Relaxed structures from a DFT study of interstitial H at the triple Shockley stacking fault (5,3) on (0001) in SiC (P63mc); 4H polytype

They can include metastable forms, forms that only their symmetry keeps from distorting, and reference structures, such as a clean host or a free molecule. Many lattices were held, and may come from another functional. Learned potentials proposed many of the starting structures, and made any amorphous part.

A periodic cell with the fault and a point defect at one site (144 C, 1 H and 144 Si atoms, charge +1), relaxed in r2SCAN:
289
Lattice="9.2277 -5.3276 0 0 10.6552 0 -1.538 -0.8879 30.1988" pbc="T T T"
Si 7.683 -2.666 -0.002
Si 6.15 -0.004 -0.002
Si 9.223 -0.001 0
Si 7.687 2.661 0
Si 3.072 5.327 -0.002
Si 6.149 5.325 0
Si 1.534 7.985 -0.002
Si 4.611 7.986 0.001
C 4.611 -2.665 1.9
C 7.683 -2.666 1.896
C -0.005 -0.004 1.895
C 3.069 -0.028 1.883
C 6.151 -0.005 1.897
C 1.51 2.671 1.883
C 4.602 2.656 1.891
C 7.683 2.661 1.9
C -0.002 5.324 1.9
C 3.072 5.328 1.897
C 6.146 5.322 1.9
C 1.533 7.985 1.896
Si 3.023 1.746 2.325
Si 6.148 -3.554 2.523
Si 1.523 -0.903 2.515
Si 4.623 -0.894 2.525
Si 7.69 -0.892 2.524
Si -0.02 1.769 2.515
Si 6.158 1.763 2.52
Si 1.537 4.45 2.525
Si 4.606 4.45 2.521
Si 7.684 4.436 2.523
Si -0.003 7.1 2.523
Si 3.073 7.105 2.524
H 3.886 2.223 3.759
C 6.16 -3.552 4.409
C 1.551 -0.882 4.401
C 4.62 -0.892 4.415
C 7.694 -0.886 4.411
C 0.013 1.782 4.401
C 6.151 1.773 4.417
C 1.538 4.446 4.414
C 4.612 4.439 4.416
C 7.692 4.44 4.41
C 0.005 7.11 4.409
C 3.08 7.105 4.411
C 3.127 1.805 4.459
Si 7.695 -4.441 5.048
Si 1.522 0.877 5.027
Si 0.002 8.883 5.048
Si 3.084 -1.78 5.051
Si 6.164 -1.782 5.051
Si 4.671 0.84 5.113
Si 7.701 0.89 5.05
Si 0.002 3.559 5.051
Si 3.065 3.622 5.109
Si 6.158 3.555 5.058
Si 1.539 6.228 5.051
Si 4.622 6.223 5.05
C 7.701 -4.436 6.935
C 3.086 -1.773 6.938
C 6.16 -1.774 6.939
C 1.561 0.9 6.911
C 7.699 0.893 6.939
C 0.008 3.558 6.937
C 6.158 3.555 6.943
C 1.545 6.221 6.939
C 4.623 6.22 6.938
C 0.01 8.887 6.935
C 4.63 0.884 6.968
C 3.081 3.566 6.966
Si 6.162 -3.549 7.571
Si 1.55 -0.884 7.563
Si 4.623 -0.897 7.585
Si 7.697 -0.883 7.571
Si 0.01 1.783 7.563
Si 3.087 1.782 7.578
Si 6.17 1.782 7.583
Si 7.7 4.445 7.571
Si 1.536 4.451 7.584
Si 4.628 4.451 7.583
Si 0.008 7.11 7.571
Si 3.084 7.106 7.571
C 1.546 -0.881 9.444
C 0.01 1.778 9.444
C 6.16 -3.549 9.451
C 4.621 -0.888 9.458
C 7.696 -0.884 9.451
C 3.082 1.779 9.452
C 6.16 1.78 9.458
C 1.541 4.445 9.458
C 4.622 4.444 9.458
C 7.697 4.444 9.451
C 0.006 7.109 9.451
C 3.083 7.107 9.451
Si 4.621 -2.664 10.087
Si 7.698 -2.661 10.081
Si 0.007 0.004 10.081
Si 3.082 0.002 10.085
Si 6.159 0.002 10.087
Si 1.543 2.668 10.085
Si 4.621 2.668 10.087
Si 7.698 2.669 10.087
Si 0.004 5.334 10.087
Si 3.082 5.332 10.087
Si 6.16 5.332 10.087
Si 1.545 7.996 10.081
C 4.619 -2.663 11.967
C 7.696 -2.662 11.963
C 0.006 0.003 11.963
C 3.081 0.002 11.965
C 6.157 0.002 11.967
C 1.543 2.666 11.965
C 4.618 2.666 11.967
C 7.695 2.667 11.967
C 0.004 5.331 11.967
C 3.081 5.33 11.967
C 6.158 5.33 11.967
C 1.543 7.995 11.963
Si 7.695 -4.437 12.595
Si 3.081 -1.774 12.596
Si 6.157 -1.774 12.596
Si 1.543 0.89 12.596
Si 4.619 0.89 12.597
Si 7.694 0.891 12.598
Si 0.005 3.555 12.596
Si 3.08 3.554 12.597
Si 6.157 3.554 12.597
Si 1.542 6.219 12.596
Si 4.619 6.217 12.598
Si 0.005 8.883 12.596
C 7.694 -4.438 14.478
C 3.08 -1.774 14.479
C 6.156 -1.775 14.479
C 1.542 0.889 14.479
C 4.617 0.889 14.479
C 7.693 0.89 14.48
C 0.004 3.553 14.479
C 3.079 3.553 14.479
C 6.155 3.553 14.48
C 1.541 6.218 14.479
C 4.618 6.217 14.48
C 0.004 8.881 14.479
Si 6.156 -3.551 15.107
Si 1.542 -0.886 15.107
Si 4.618 -0.887 15.107
Si 7.693 -0.886 15.107
Si 0.004 1.777 15.107
Si 3.079 1.777 15.107
Si 6.155 1.777 15.108
Si 1.541 4.441 15.107
Si 4.617 4.441 15.108
Si 7.693 4.441 15.107
Si 0.003 7.105 15.107
Si 3.079 7.105 15.107
C 6.155 -3.551 16.991
C 1.541 -0.887 16.991
C 4.617 -0.887 16.991
C 7.692 -0.887 16.991
C 0.003 1.777 16.991
C 3.079 1.776 16.991
C 6.154 1.776 16.991
C 1.541 4.44 16.991
C 4.616 4.44 16.992
C 7.693 4.44 16.991
C 0.003 7.104 16.991
C 3.079 7.104 16.991
Si 4.616 -2.663 17.622
Si 7.692 -2.663 17.622
Si 0.003 0.001 17.622
Si 3.078 0 17.622
Si 6.154 0 17.622
Si 1.54 2.664 17.622
Si 4.616 2.664 17.622
Si 7.692 2.664 17.622
Si 0.002 5.328 17.622
Si 3.078 5.328 17.622
Si 6.154 5.328 17.622
Si 1.54 7.992 17.622
C 4.615 -2.665 19.514
C 7.691 -2.665 19.514
C 0.001 -0.001 19.514
C 3.077 -0.001 19.514
C 6.153 -0.001 19.514
C 1.539 2.663 19.514
C 4.615 2.663 19.514
C 7.691 2.663 19.514
C 0.001 5.327 19.514
C 3.077 5.327 19.514
C 6.153 5.327 19.514
C 1.539 7.991 19.514
Si 6.153 -3.553 20.136
Si 1.539 -0.889 20.136
Si 4.615 -0.889 20.136
Si 7.69 -0.889 20.136
Si 0.001 1.775 20.136
Si 3.077 1.775 20.136
Si 6.152 1.775 20.136
Si 1.539 4.439 20.136
Si 4.614 4.439 20.136
Si 7.691 4.439 20.136
Si 0.001 7.103 20.136
Si 3.077 7.103 20.136
C 6.151 -3.554 22.024
C 1.537 -0.89 22.025
C 4.613 -0.89 22.024
C 7.689 -0.89 22.024
C -0.001 1.774 22.025
C 3.075 1.774 22.025
C 6.151 1.774 22.024
C 1.537 4.437 22.025
C 4.613 4.437 22.024
C 7.689 4.437 22.024
C -0.001 7.101 22.024
C 3.075 7.101 22.024
Si 7.688 -4.442 22.647
Si 3.075 -1.778 22.647
Si 6.151 -1.778 22.647
Si 1.537 0.885 22.647
Si 4.613 0.885 22.647
Si 7.688 0.885 22.647
Si -0.001 3.55 22.647
Si 3.075 3.549 22.647
Si 6.15 3.549 22.647
Si 1.537 6.213 22.647
Si 4.613 6.213 22.647
Si -0.001 8.877 22.647
C 7.687 -4.443 24.537
C 3.074 -1.779 24.537
C 6.15 -1.779 24.537
C 1.536 0.885 24.538
C 4.612 0.885 24.538
C 7.687 0.885 24.537
C -0.002 3.549 24.538
C 3.074 3.549 24.538
C 6.149 3.549 24.537
C 1.536 6.213 24.537
C 4.612 6.213 24.537
C -0.003 8.876 24.537
Si 4.612 -2.667 25.162
Si 7.687 -2.666 25.162
Si -0.003 -0.003 25.162
Si 3.074 -0.003 25.162
Si 6.15 -0.003 25.163
Si 1.536 2.661 25.162
Si 4.611 2.661 25.162
Si 7.687 2.661 25.162
Si -0.002 5.326 25.162
Si 3.073 5.325 25.162
Si 6.149 5.324 25.162
Si 1.536 7.988 25.162
C 4.612 -2.668 27.06
C 7.687 -2.667 27.06
C -0.004 -0.004 27.06
C 3.073 -0.003 27.061
C 6.149 -0.003 27.061
C 1.534 2.661 27.061
C 4.61 2.661 27.061
C 7.685 2.66 27.06
C -0.003 5.326 27.06
C 3.072 5.325 27.06
C 6.147 5.324 27.06
C 1.535 7.988 27.06
Si 7.684 -4.443 27.674
Si 3.074 -1.781 27.674
Si 6.149 -1.779 27.678
Si 1.534 0.884 27.673
Si 4.612 0.884 27.676
Si 7.686 0.885 27.679
Si 3.073 3.55 27.676
Si 6.148 3.548 27.678
Si -0.004 3.551 27.674
Si 1.535 6.213 27.678
Si 4.61 6.212 27.679
Si -0.005 8.874 27.673
C 7.681 -4.444 29.567
C 3.076 -1.782 29.568
C 6.149 -1.779 29.572
C 1.532 0.884 29.574
C 4.612 0.884 29.571
C 7.685 0.885 29.573
C 6.147 3.548 29.572
C -0.004 3.553 29.568
C 3.072 3.551 29.571
C 1.535 6.213 29.572
C 4.61 6.212 29.573
C -0.007 8.873 29.567
Si 1.534 -0.907 30.172
Si -0.017 1.781 30.172
Si 3.08 1.777 30.178
Si 7.684 4.435 30.195

A periodic cell with the fault and a point defect at one site (144 C, 1 H and 144 Si atoms, charge +1), relaxed in r2SCAN:
289
Lattice="9.2277 -5.3276 0 0 10.6552 0 -1.538 -0.8879 30.1988" pbc="T T T"
Si 6.152 0.002 0
Si 4.614 2.663 0.002
Si -0.001 5.327 0.001
Si 3.078 5.326 0
Si 4.613 7.99 0.001
H 1.016 0.535 1.747
C 4.615 -2.663 1.899
C 7.667 -2.643 1.894
C 0.033 0.028 1.855
C 3.07 -0.01 1.906
C 6.154 0.013 1.897
C 1.528 2.662 1.905
C 4.616 2.664 1.899
C 7.708 2.68 1.897
C 0.003 5.326 1.899
C 3.09 5.321 1.897
C 6.18 5.332 1.897
C 1.545 7.959 1.895
Si 6.146 -3.547 2.532
Si 4.628 -0.888 2.531
Si 7.685 -0.868 2.53
Si 3.085 1.781 2.539
Si 6.155 1.784 2.529
Si 1.547 4.448 2.53
Si 4.626 4.436 2.529
Si 0.002 7.091 2.532
Si 3.094 7.086 2.531
Si 1.615 -0.993 2.581
Si -0.049 1.882 2.571
Si 7.681 4.429 2.55
C 6.156 -3.55 4.413
C 1.543 -0.894 4.426
C 4.62 -0.886 4.413
C 7.694 -0.884 4.412
C -0.001 1.782 4.422
C 3.081 1.777 4.415
C 6.159 1.78 4.411
C 1.545 4.441 4.413
C 4.623 4.441 4.411
C 7.708 4.448 4.411
C 0.005 7.102 4.413
C 3.083 7.102 4.413
Si 7.688 -4.433 5.06
Si 3.094 -1.783 5.062
Si 6.158 -1.773 5.054
Si 1.547 0.893 5.052
Si 4.622 0.89 5.052
Si 7.694 0.89 5.054
Si 0.005 3.567 5.061
Si 3.083 3.555 5.052
Si 6.156 3.553 5.051
Si 1.545 6.216 5.054
Si 4.62 6.215 5.054
Si 0.005 8.87 5.062
C 7.694 -4.439 6.94
C 3.082 -1.776 6.942
C 6.157 -1.775 6.939
C 1.541 0.888 6.935
C 4.619 0.889 6.937
C 7.694 0.889 6.939
C 0.005 3.553 6.941
C 3.081 3.553 6.937
C 6.159 3.554 6.935
C 1.543 6.217 6.939
C 4.619 6.216 6.938
C 0.004 8.879 6.941
Si 6.155 -3.55 7.572
Si 1.543 -0.888 7.571
Si 4.62 -0.886 7.572
Si 7.693 -0.887 7.572
Si 0.004 1.777 7.571
Si 3.081 1.777 7.569
Si 6.157 1.777 7.57
Si 1.544 4.441 7.572
Si 4.619 4.441 7.57
Si 7.694 4.44 7.573
Si 0.004 7.102 7.572
Si 3.081 7.103 7.572
C 1.542 -0.888 9.45
C 0.004 1.776 9.45
C 3.079 1.776 9.449
C 6.155 1.777 9.449
C 4.618 4.439 9.449
C 6.155 -3.551 9.451
C 4.618 -0.887 9.451
C 7.693 -0.888 9.451
C 1.542 4.44 9.451
C 7.693 4.44 9.451
C 0.004 7.103 9.451
C 3.08 7.103 9.451
Si 4.618 -2.663 10.083
Si 7.693 -2.663 10.082
Si 0.004 0 10.083
Si 3.08 0.001 10.082
Si 6.156 0.001 10.082
Si 1.542 2.664 10.082
Si 4.618 2.664 10.082
Si 7.693 2.664 10.083
Si 0.004 5.327 10.083
Si 3.08 5.328 10.083
Si 6.155 5.328 10.082
Si 1.542 7.991 10.083
C 4.617 -2.663 11.964
C 7.693 -2.664 11.964
C 0.003 0 11.964
C 3.079 0.001 11.964
C 6.155 0.001 11.964
C 1.541 2.664 11.964
C 4.617 2.664 11.964
C 7.693 2.664 11.964
C 0.003 5.328 11.964
C 3.079 5.328 11.964
C 6.155 5.328 11.964
C 1.541 7.992 11.964
Si 7.692 -4.44 12.594
Si 3.079 -1.775 12.594
Si 6.155 -1.776 12.594
Si 1.541 0.888 12.594
Si 4.617 0.888 12.594
Si 7.693 0.888 12.594
Si 0.003 3.552 12.594
Si 3.079 3.552 12.594
Si 6.155 3.552 12.594
Si 1.541 6.216 12.594
Si 4.617 6.216 12.594
Si 0.003 8.879 12.594
C 7.692 -4.44 14.478
C 3.078 -1.775 14.478
C 6.154 -1.776 14.478
C 1.54 0.888 14.478
C 4.616 0.888 14.478
C 7.692 0.888 14.478
C 0.002 3.552 14.478
C 3.078 3.552 14.478
C 6.154 3.552 14.478
C 1.54 6.216 14.478
C 4.616 6.216 14.478
C 0.002 8.88 14.478
Si 6.154 -3.551 15.105
Si 1.54 -0.888 15.105
Si 4.616 -0.888 15.105
Si 7.692 -0.888 15.105
Si 0.002 1.776 15.105
Si 3.078 1.776 15.105
Si 6.154 1.776 15.105
Si 1.54 4.44 15.105
Si 4.616 4.44 15.105
Si 7.692 4.44 15.105
Si 0.002 7.104 15.105
Si 3.078 7.104 15.105
C 6.155 -3.551 16.99
C 1.54 -0.887 16.99
C 4.617 -0.887 16.99
C 7.692 -0.888 16.99
C 0.003 1.776 16.99
C 3.078 1.776 16.991
C 6.154 1.776 16.99
C 1.541 4.44 16.99
C 4.616 4.44 16.99
C 7.692 4.44 16.99
C 0.003 7.104 16.99
C 3.078 7.104 16.99
Si 4.616 -2.663 17.62
Si 7.692 -2.663 17.621
Si 0.002 0 17.62
Si 3.078 0 17.62
Si 6.154 0 17.62
Si 1.54 2.664 17.62
Si 4.616 2.664 17.621
Si 7.692 2.664 17.62
Si 0.002 5.328 17.62
Si 3.078 5.328 17.62
Si 6.154 5.328 17.62
Si 1.54 7.992 17.621
C 4.616 -2.664 19.513
C 7.692 -2.664 19.513
C 0.002 0 19.513
C 3.078 0 19.513
C 6.154 0 19.513
C 1.54 2.663 19.513
C 4.616 2.664 19.513
C 7.692 2.663 19.513
C 0.002 5.327 19.513
C 3.078 5.327 19.513
C 6.154 5.327 19.513
C 1.54 7.991 19.513
Si 6.154 -3.552 20.135
Si 1.54 -0.888 20.135
Si 4.616 -0.889 20.134
Si 7.691 -0.888 20.134
Si 0.002 1.775 20.135
Si 3.078 1.775 20.134
Si 6.153 1.775 20.135
Si 1.54 4.439 20.134
Si 4.615 4.439 20.134
Si 7.691 4.439 20.135
Si 0.002 7.103 20.135
Si 3.078 7.103 20.135
C 6.152 -3.553 22.024
C 1.539 -0.889 22.024
C 4.614 -0.889 22.023
C 7.69 -0.89 22.024
C 0.001 1.774 22.024
C 3.076 1.774 22.024
C 6.152 1.774 22.024
C 1.538 4.438 22.023
C 4.614 4.438 22.024
C 7.69 4.438 22.024
C 0 7.102 22.024
C 3.076 7.102 22.024
Si 7.69 -4.441 22.645
Si 3.077 -1.777 22.645
Si 6.152 -1.777 22.645
Si 1.539 0.887 22.645
Si 4.614 0.886 22.645
Si 7.69 0.886 22.645
Si 0.001 3.55 22.645
Si 3.076 3.55 22.645
Si 6.152 3.55 22.645
Si 1.538 6.214 22.645
Si 4.614 6.214 22.645
Si 0.001 8.878 22.645
C 7.69 -4.44 24.537
C 3.076 -1.777 24.537
C 6.151 -1.777 24.537
C 1.538 0.887 24.537
C 4.613 0.886 24.536
C 7.69 0.886 24.536
C 0 3.551 24.537
C 3.075 3.55 24.536
C 6.151 3.55 24.536
C 1.538 6.214 24.537
C 4.613 6.215 24.536
C 0 8.878 24.537
Si 4.614 -2.665 25.162
Si 7.69 -2.663 25.16
Si 0 -0.001 25.16
Si 3.076 -0.001 25.162
Si 6.151 -0.001 25.161
Si 1.538 2.663 25.162
Si 4.612 2.662 25.158
Si 7.69 2.661 25.159
Si 0 5.326 25.162
Si 3.076 5.326 25.161
Si 6.151 5.327 25.159
Si 1.539 7.99 25.161
C 4.613 -2.665 27.061
C 7.689 -2.662 27.059
C -0.001 -0.001 27.061
C 3.075 -0.001 27.063
C 6.151 -0.001 27.06
C 1.537 2.662 27.063
C 4.61 2.661 27.056
C 7.688 2.661 27.058
C 0 5.327 27.061
C 3.075 5.326 27.06
C 6.15 5.327 27.058
C 1.539 7.989 27.06
Si 7.687 -4.437 27.667
Si 3.076 -1.777 27.678
Si 6.151 -1.775 27.677
Si 1.537 0.887 27.68
Si 4.613 0.887 27.678
Si 7.689 0.885 27.676
Si 6.146 3.547 27.662
Si 0 3.552 27.678
Si 3.075 3.551 27.678
Si 1.538 6.213 27.677
Si 4.612 6.215 27.676
Si 0.001 8.876 27.668
C 7.684 -4.438 29.566
C 3.076 -1.778 29.574
C 6.151 -1.774 29.571
C 1.535 0.885 29.579
C 4.613 0.888 29.573
C 7.689 0.886 29.572
C 6.138 3.543 29.557
C -0.001 3.552 29.574
C 3.076 3.55 29.573
C 1.539 6.214 29.572
C 4.613 6.215 29.572
C -0.003 8.875 29.568
Si 7.667 4.43 30.117
Si 6.145 -3.547 30.192
Si 1.541 -0.893 30.195
Si -0.003 1.78 30.195
Si 6.152 1.772 30.194
Si 4.612 4.441 30.194
Si 0.001 7.096 30.192

A periodic cell with the fault and a point defect at one site (144 C, 1 H and 144 Si atoms, charge +1), relaxed in r2SCAN:
289
Lattice="9.2277 -5.3276 0 0 10.6552 0 -1.538 -0.8879 30.1988" pbc="T T T"
Si 7.693 -2.664 0.002
Si 7.694 2.662 0.001
Si 0.002 5.326 0
Si 3.081 5.327 0.001
Si 6.156 5.329 0
H 2.11 0.612 1.748
C 7.692 -2.663 1.899
C 4.599 -2.643 1.897
C 0.01 -0.009 1.905
C 3.039 0.012 1.855
C 6.132 0.006 1.897
C 1.553 2.662 1.906
C 4.642 2.685 1.894
C 7.693 2.666 1.899
C -0.009 5.321 1.897
C 3.078 5.327 1.899
C 6.154 5.342 1.898
C 1.534 7.959 1.894
Si 6.153 -3.541 2.529
Si 7.684 -0.891 2.529
Si -0.005 1.78 2.539
Si 6.165 1.782 2.533
Si 7.682 4.441 2.531
Si 1.534 4.451 2.531
Si 4.624 4.462 2.531
Si -0.012 7.088 2.531
Si 3.078 7.095 2.533
Si 1.474 -0.985 2.571
Si 4.631 -0.892 2.55
Si 3.133 1.894 2.581
C 6.149 -3.546 4.411
C 1.537 -0.894 4.422
C 4.6 -0.878 4.411
C 7.685 -0.885 4.411
C -0.001 1.778 4.415
C 3.082 1.782 4.425
C 6.152 1.779 4.414
C 1.536 4.442 4.413
C 4.614 4.444 4.413
C 7.688 4.443 4.413
C -0.003 7.103 4.413
C 3.075 7.104 4.413
Si 7.686 -4.437 5.053
Si 3.074 -1.783 5.06
Si 6.151 -1.774 5.051
Si 1.532 0.891 5.051
Si 4.622 0.894 5.062
Si 7.688 0.889 5.054
Si -0.004 3.556 5.053
Si 3.075 3.569 5.063
Si 6.15 3.556 5.054
Si 1.535 6.217 5.054
Si 4.614 6.219 5.054
Si -0.013 8.874 5.06
C 7.686 -4.438 6.938
C 3.074 -1.775 6.94
C 6.147 -1.773 6.936
C 1.537 0.888 6.934
C 4.612 0.889 6.941
C 7.687 0.889 6.939
C -0.003 3.553 6.938
C 3.073 3.554 6.942
C 6.149 3.553 6.939
C 1.535 6.217 6.939
C 4.611 6.217 6.939
C -0.004 8.88 6.941
Si 6.149 -3.55 7.57
Si 1.535 -0.887 7.571
Si 4.611 -0.887 7.573
Si 7.687 -0.886 7.57
Si -0.003 1.777 7.569
Si 3.074 1.777 7.571
Si 6.151 1.778 7.572
Si 1.534 4.442 7.572
Si 4.613 4.442 7.572
Si 7.686 4.442 7.572
Si -0.003 7.103 7.572
Si 3.073 7.103 7.572
C 6.15 -3.551 9.45
C 7.687 -0.888 9.45
C -0.002 1.776 9.449
C 1.536 -0.888 9.45
C 4.612 -0.888 9.451
C 3.074 1.776 9.45
C 6.15 1.776 9.451
C 1.536 4.44 9.451
C 4.612 4.44 9.451
C 7.688 4.44 9.451
C -0.002 7.104 9.451
C 3.074 7.103 9.451
Si 4.612 -2.664 10.083
Si 7.688 -2.664 10.082
Si -0.002 0.001 10.083
Si 3.074 0 10.083
Si 6.15 0 10.083
Si 1.536 2.664 10.083
Si 4.612 2.664 10.083
Si 7.688 2.664 10.083
Si -0.002 5.328 10.083
Si 3.074 5.328 10.083
Si 6.15 5.328 10.083
Si 1.536 7.991 10.083
C 4.613 -2.664 11.964
C 7.689 -2.664 11.964
C -0.001 0 11.964
C 3.075 0 11.964
C 6.151 0 11.964
C 1.537 2.663 11.964
C 4.613 2.663 11.964
C 7.689 2.664 11.965
C -0.001 5.327 11.965
C 3.075 5.327 11.965
C 6.151 5.328 11.964
C 1.537 7.991 11.965
Si 7.689 -4.44 12.594
Si 3.075 -1.776 12.594
Si 6.151 -1.776 12.594
Si 1.537 0.888 12.594
Si 4.613 0.887 12.594
Si 7.689 0.888 12.594
Si -0.001 3.551 12.594
Si 3.075 3.551 12.594
Si 6.151 3.552 12.594
Si 1.537 6.215 12.594
Si 4.613 6.215 12.594
Si -0.001 8.879 12.594
C 7.689 -4.44 14.478
C 3.076 -1.776 14.478
C 6.152 -1.776 14.478
C 1.538 0.887 14.478
C 4.614 0.887 14.478
C 7.69 0.888 14.478
C 0 3.551 14.478
C 3.076 3.551 14.478
C 6.152 3.551 14.478
C 1.538 6.215 14.478
C 4.614 6.215 14.478
C 0 8.879 14.478
Si 6.152 -3.552 15.105
Si 1.538 -0.888 15.105
Si 4.614 -0.888 15.105
Si 7.69 -0.888 15.105
Si 0 1.775 15.105
Si 3.076 1.775 15.105
Si 6.152 1.775 15.105
Si 1.538 4.439 15.105
Si 4.614 4.439 15.105
Si 7.69 4.439 15.105
Si 0 7.103 15.105
Si 3.076 7.103 15.105
C 6.153 -3.552 16.991
C 1.539 -0.888 16.99
C 4.615 -0.888 16.99
C 7.691 -0.888 16.99
C 0.001 1.776 16.99
C 3.077 1.776 16.99
C 6.153 1.775 16.99
C 1.539 4.439 16.99
C 4.615 4.439 16.99
C 7.691 4.439 16.99
C 0.001 7.103 16.991
C 3.077 7.103 16.99
Si 4.615 -2.664 17.62
Si 7.691 -2.664 17.62
Si 0.001 0 17.62
Si 3.077 0 17.62
Si 6.153 0 17.62
Si 1.539 2.663 17.62
Si 4.615 2.663 17.62
Si 7.691 2.663 17.62
Si 0.001 5.327 17.62
Si 3.077 5.327 17.62
Si 6.153 5.327 17.62
Si 1.539 7.991 17.62
C 4.616 -2.664 19.513
C 7.692 -2.664 19.513
C 0.002 0 19.513
C 3.078 -0.001 19.513
C 6.154 0 19.513
C 1.54 2.663 19.513
C 4.616 2.663 19.513
C 7.692 2.664 19.513
C 0.002 5.327 19.513
C 3.078 5.327 19.513
C 6.154 5.327 19.513
C 1.54 7.991 19.513
Si 6.154 -3.552 20.135
Si 1.54 -0.889 20.134
Si 4.616 -0.889 20.134
Si 7.692 -0.888 20.134
Si 0.002 1.775 20.135
Si 3.078 1.775 20.134
Si 6.154 1.775 20.134
Si 1.54 4.439 20.135
Si 4.616 4.439 20.134
Si 7.692 4.439 20.135
Si 0.002 7.103 20.134
Si 3.078 7.103 20.134
C 6.154 -3.553 22.024
C 1.54 -0.889 22.024
C 4.616 -0.889 22.024
C 7.692 -0.889 22.024
C 0.002 1.775 22.024
C 3.078 1.775 22.024
C 6.154 1.775 22.024
C 1.54 4.438 22.024
C 4.616 4.439 22.024
C 7.692 4.439 22.024
C 0.002 7.102 22.024
C 3.078 7.102 22.024
Si 7.692 -4.441 22.646
Si 3.078 -1.777 22.645
Si 6.154 -1.777 22.645
Si 1.54 0.887 22.645
Si 4.617 0.887 22.645
Si 7.692 0.887 22.645
Si 0.002 3.551 22.646
Si 3.078 3.551 22.645
Si 6.154 3.551 22.646
Si 1.54 6.214 22.645
Si 4.616 6.214 22.645
Si 0.002 8.878 22.645
C 7.693 -4.441 24.538
C 3.079 -1.777 24.536
C 6.156 -1.777 24.537
C 1.541 0.887 24.537
C 4.618 0.888 24.536
C 7.693 0.886 24.537
C 0.003 3.551 24.538
C 3.079 3.551 24.537
C 6.155 3.551 24.538
C 1.541 6.214 24.536
C 4.617 6.214 24.537
C 0.003 8.878 24.537
Si 4.619 -2.666 25.159
Si 7.693 -2.665 25.163
Si 0.003 -0.001 25.16
Si 3.08 0 25.159
Si 6.155 -0.001 25.161
Si 1.541 2.664 25.161
Si 4.617 2.663 25.162
Si 7.692 2.662 25.16
Si 0.003 5.326 25.162
Si 3.079 5.327 25.162
Si 6.155 5.327 25.163
Si 1.541 7.99 25.159
C 4.621 -2.667 27.056
C 7.694 -2.666 27.063
C 0.004 -0.001 27.061
C 3.081 -0.001 27.058
C 6.156 -0.002 27.061
C 1.542 2.665 27.06
C 4.617 2.663 27.061
C 7.691 2.661 27.059
C 0.004 5.326 27.061
C 3.08 5.327 27.061
C 6.156 5.326 27.063
C 1.542 7.989 27.058
Si 7.694 -4.441 27.68
Si 3.085 -1.78 27.661
Si 6.156 -1.777 27.678
Si 1.543 0.89 27.668
Si 4.619 0.887 27.676
Si 7.693 0.885 27.677
Si 0.003 3.551 27.678
Si 3.08 3.552 27.677
Si 6.155 3.55 27.678
Si 1.542 6.213 27.676
Si 4.618 6.214 27.678
Si 0.001 8.875 27.667
C 7.696 -4.442 29.578
C 3.093 -1.785 29.557
C 6.155 -1.777 29.573
C 1.547 0.886 29.568
C 4.619 0.887 29.572
C 7.692 0.885 29.571
C 6.155 3.55 29.574
C 0.005 3.551 29.574
C 3.08 3.552 29.572
C 1.542 6.214 29.572
C 4.618 6.215 29.573
C 0.005 8.873 29.566
Si 1.561 -0.904 30.116
Si 4.621 -0.887 30.194
Si 0.007 1.779 30.194
Si 3.086 1.779 30.191
Si 0.002 7.094 30.192
Si 3.08 7.1 30.194
Si -1.537 9.762 30.195
